Relaxed crystal structures

CsNa2SbSe4 (I-42m), relaxed in r2SCAN+rVV10:
{"group": "I-42m", "cell": {"a": 7.654, "c": 8.981}, "sites": [["Cs", "2a", 0, 0, 0], ["Na", "4d", 0, 0.5, 0.25], ["Sb", "2b", 0, 0, 0.5], ["Se", "8i", 0.1904, 0.1904, 0.3456]]}

Na3SbSe4 (I-43m), relaxed in r2SCAN+rVV10:
{"group": "I-43m", "cell": {"a": 7.425}, "sites": [["Na", "6b", 0, 0.5, 0.5], ["Sb", "2a", 0, 0, 0], ["Se", "8c", 0.1936, 0.1936, 0.1936]]}

AlSb (F-43m), relaxed in r2SCAN+rVV10:
{"group": "F-43m", "cell": {"a": 6.159}, "sites": [["Al", "4a", 0, 0, 0], ["Sb", "4c", 0.25, 0.25, 0.25]]}

Na3SbTeSe3 (R3m), relaxed in r2SCAN+rVV10:
{"group": "R3m", "cell": {"a": 10.514, "c": 6.853}, "sites": [["Na", "9b", 0.1762, -0.1762, 0.32], ["Sb", "3a", 0, 0, 0.0112], ["Te", "3a", 0, 0, 0.4098], ["Se", "9b", 0.1284, -0.1284, 0.8877]]}

K3SbSe4 (R3c), relaxed in r2SCAN+rVV10:
{"group": "R3c", "cell": {"a": 11.424, "c": 13.341}, "sites": [["K", "18b", 0.8055, 0.1331, 0.167], ["Sb", "6a", 0, 0, -0.0066], ["Se", "6a", 0, 0, 0.18], ["Se", "18b", 0.8988, 0.1371, 0.9321]]}

K3SbTe3Se (R3m), relaxed in r2SCAN+rVV10:
{"group": "R3m", "cell": {"a": 11.903, "c": 7.105}, "sites": [["K", "9b", 0.1565, -0.1565, 0.355], ["Sb", "3a", 0, 0, -0.0016], ["Se", "3a", 0, 0, 0.3503], ["Te", "9b", 0.1257, -0.1257, 0.8715]]}

Rb3SbTe3Se (R3m), relaxed in r2SCAN+rVV10:
{"group": "R3m", "cell": {"a": 12.271, "c": 7.364}, "sites": [["Rb", "9b", 0.1567, -0.1567, 0.355], ["Sb", "3a", 0, 0, -0.0028], ["Se", "3a", 0, 0, 0.3365], ["Te", "9b", 0.1222, -0.1222, 0.8754]]}

Rb3SbTe4 (R3c), relaxed in r2SCAN+rVV10:
{"group": "R3c", "cell": {"a": 12.53, "c": 14.677}, "sites": [["Rb", "18b", 0.8105, 0.1389, 0.167], ["Sb", "6a", 0, 0, 0.995], ["Te", "6a", 0, 0, 0.1814], ["Te", "18b", 0.896, 0.1344, 0.9331]]}

Rb3SbTe4 (Pnma), relaxed in r2SCAN+rVV10:
{"group": "Pnma", "cell": {"a": 10.402, "b": 12.14, "c": 10.955}, "sites": [["Rb", "8d", 0.0683, 0.954, 0.1879], ["Rb", "4c", 0.6385, 0.25, 0.0931], ["Sb", "4c", 0.2232, 0.25, -0.0281], ["Te", "8d", 0.3613, 0.0628, 0.0259], ["Te", "4c", 0.9941, 0.25, 0.0968], ["Te", "4c", 0.1702, 0.25, 0.7297]]}

Rb3SbTe4 (Cmc21), relaxed in r2SCAN+rVV10:
{"group": "Cmc2_1", "cell": {"a": 12.106, "b": 12.599, "c": 8.713}, "sites": [["Rb", "8b", 0.2643, 0.0151, 0.994], ["Rb", "4a", 0, 0.2232, 0.5044], ["Sb", "4a", 0, 0.2513, 0.0037], ["Te", "4a", 0, 0.4209, 0.2021], ["Te", "4a", 0, 0.065, 0.1687], ["Te", "8b", 0.1848, 0.2602, 0.8221]]}

Rb3SbTe4 (R3c), no spin, relaxed in r2SCAN+rVV10:
{"group": "R3c", "cell": {"a": 12.527, "c": 14.679}, "sites": [["Rb", "18b", 0.0049, 0.4772, 0], ["Sb", "6a", 0, 0, 0.0053], ["Te", "6a", 0, 0, 0.3189], ["Te", "18b", 0.0949, 0.5323, 0.7339]]}
